Relaxed crystal structures

ZnInF3 (Pm-3m), relaxed in r2SCAN+rVV10:
{"group": "Pm-3m", "cell": {"a": 4.096}, "sites": [["In", "1a", 0, 0, 0], ["Zn", "1b", 0.5, 0.5, 0.5], ["F", "3c", 0, 0.5, 0.5]]}

K3Zn4InF12 (Im-3m), relaxed in r2SCAN+rVV10:
{"group": "Im-3m", "cell": {"a": 8.088}, "sites": [["In", "2a", 0, 0, 0], ["K", "6b", 0, 0.5, 0.5], ["Zn", "8c", 0.25, 0.25, 0.25], ["F", "24h", 0, 0.2529, 0.2529]]}

Rb3Zn4InF12 (Im-3m), relaxed in r2SCAN+rVV10:
{"group": "Im-3m", "cell": {"a": 8.178}, "sites": [["In", "2a", 0, 0, 0], ["Rb", "6b", 0, 0.5, 0.5], ["Zn", "8c", 0.25, 0.25, 0.25], ["F", "24h", 0, 0.2506, 0.2506]]}

Rb3Zn4GaF12 (I4mm), relaxed in r2SCAN+rVV10:
{"group": "I4mm", "cell": {"a": 8.158, "c": 8.138}, "sites": [["Ga", "2a", 0, 0, 0.0391], ["Rb", "2a", 0, 0, 0.5056], ["Rb", "4b", 0, 0.5, -0.0022], ["Zn", "8c", 0.2525, 0.2525, 0.2512], ["F", "8c", 0.2514, 0.2514, -0.0004], ["F", "8d", 0.2419, 0, 0.2439], ["F", "8d", 0.2552, 0, 0.7483]]}

Na3Zn4InF12 (Im-3), relaxed in r2SCAN+rVV10:
{"group": "Im-3", "cell": {"a": 7.853}, "sites": [["In", "2a", 0, 0, 0], ["Na", "6b", 0, 0.5, 0.5], ["Zn", "8c", 0.25, 0.25, 0.25], ["F", "24g", 0, 0.2978, 0.2062]]}

Na3Zn4InF12 (R3), relaxed in r2SCAN+rVV10:
{"group": "R3", "cell": {"a": 11.106, "c": 6.795}, "sites": [["In", "3a", 0, 0, 0.0172], ["Na", "9b", 0.1386, -0.1785, 0.3613], ["Zn", "3a", 0, 0, 0.5116], ["Zn", "9b", 0.4951, -0.0022, 0.503], ["F", "9b", 0.1618, 0.0368, 0.3255], ["F", "9b", -0.1732, -0.0376, -0.3454], ["F", "9b", 0.0304, -0.2386, 0.0611], ["F", "9b", -0.0328, 0.2338, -0.063]]}

RbNa6Zn8InF24 (R3), relaxed in r2SCAN+rVV10:
{"group": "R3", "cell": {"a": 11.104, "c": 13.585}, "sites": [["In", "3a", 0, 0, 0.0039], ["Rb", "3a", 0, 0, 0.4999], ["Na", "9b", -0.1387, 0.1804, 0.1801], ["Na", "9b", -0.1391, 0.1778, 0.6806], ["Zn", "3a", 0, 0, 0.2525], ["Zn", "3a", 0, 0, 0.7536], ["Zn", "9b", -0.4956, 0.0007, 0.2519], ["Zn", "9b", -0.4956, 0.0006, 0.7515], ["F", "9b", -0.163, -0.0353, 0.1641], ["F", "9b", -0.1654, -0.0387, 0.6663], ["F", "9b", 0.1724, 0.0391, -0.1707], ["F", "9b", 0.169, 0.0365, 0.3311], ["F", "9b", -0.0291, 0.2394, 0.0303], ["F", "9b", -0.0305, 0.2386, 0.5304], ["F", "9b", 0.0335, -0.233, -0.0319], ["F", "9b", 0.0323, -0.2311, 0.4687]]}

K11Zn8InF28 (C2/m), relaxed in r2SCAN+rVV10:
{"group": "C2/m", "cell": {"a": 11.413, "b": 11.413, "c": 10.892, "beta": 105.19}, "sites": [["In", "2a", 0, 0, 0], ["K", "2b", 0, 0.5, 0], ["K", "4e", 0.25, 0.25, 0], ["K", "4i", 0.0924, 0, 0.3692], ["K", "4i", 0.5922, 0, 0.3691], ["K", "8j", 0.3425, 0.2499, 0.3698], ["Zn", "4i", 0.299, 0, 0.1939], ["Zn", "4i", 0.798, 0, 0.1941], ["Zn", "8j", 0.0485, 0.2505, 0.1939], ["F", "4i", 0.2529, 0, -0.0001], ["F", "4g", 0, 0.253, 0], ["F", "4i", 0.3465, 0, 0.3846], ["F", "4i", 0.8459, 0, 0.3848], ["F", "8j", 0.0961, 0.2503, 0.3845], ["F", "8j", 0.1751, 0.1269, 0.1926], ["F", "8j", 0.4229, 0.1247, 0.1903], ["F", "8j", 0.6723, 0.1247, 0.1904], ["F", "8j", 0.9213, 0.1269, 0.1927]]}

K2NaZn4InF12 (Imm2), relaxed in r2SCAN+rVV10:
{"group": "Imm2", "cell": {"a": 8.066, "b": 7.982, "c": 8.047}, "sites": [["In", "2a", 0, 0, 0.0053], ["K", "2a", 0, 0, 0.4982], ["K", "2b", 0, 0.5, 0.0028], ["Na", "2b", 0, 0.5, 0.5475], ["Zn", "8e", 0.2494, 0.2525, 0.2526], ["F", "8e", 0.2827, 0.2184, 0.0006], ["F", "4d", 0, 0.2487, 0.2266], ["F", "4d", 0, 0.2643, 0.7644], ["F", "4c", 0.2499, 0, 0.2764], ["F", "4c", 0.2475, 0, 0.7163]]}

Na3Zn4InF12 (Pm), relaxed in r2SCAN+rVV10:
{"group": "Pm", "cell": {"a": 5.594, "b": 7.862, "c": 5.48, "beta": 90.99}, "sites": [["In", "1a", 0.0113, 0, 0.9967], ["Na", "1a", 0.5438, 0, 0.5074], ["Na", "1b", 0.9366, 0.5, 0.0095], ["Na", "1b", 0.4559, 0.5, 0.4888], ["Zn", "2c", 0.0054, 0.2578, 0.5002], ["Zn", "2c", 0.4911, 0.2546, 0], ["F", "1a", 0.5375, 0, 0.0861], ["F", "1a", 0.9502, 0, 0.4768], ["F", "1b", 0.5201, 0.5, 0.9036], ["F", "1b", 0.0497, 0.5, 0.6064], ["F", "2c", 0.3167, 0.2052, 0.6821], ["F", "2c", 0.7967, 0.2321, 0.8], ["F", "2c", 0.71, 0.3064, 0.2961], ["F", "2c", 0.2097, 0.3132, 0.2064]]}

Na3Zn4InF12 (Pmc21), relaxed in r2SCAN+rVV10:
{"group": "Pmc2_1", "cell": {"a": 15.817, "b": 5.437, "c": 5.591}, "sites": [["In", "2a", 0, 0.7468, -0.0106], ["Na", "4c", 0.2587, 0.7596, 0.9448], ["Na", "2b", 0.5, 0.7324, 0.0598], ["Zn", "4c", 0.1362, 0.2488, -0.0002], ["Zn", "4c", 0.3799, 0.2481, 0], ["F", "2a", 0, 0.7118, 0.5218], ["F", "4c", 0.1246, 0.4411, 0.3113], ["F", "4c", 0.1617, 0.0426, 0.7141], ["F", "4c", 0.2594, 0.6509, 0.5363], ["F", "4c", 0.4065, 0.4471, 0.2992], ["F", "4c", 0.3524, 0.0555, 0.698], ["F", "2b", 0.5, 0.862, 0.459]]}
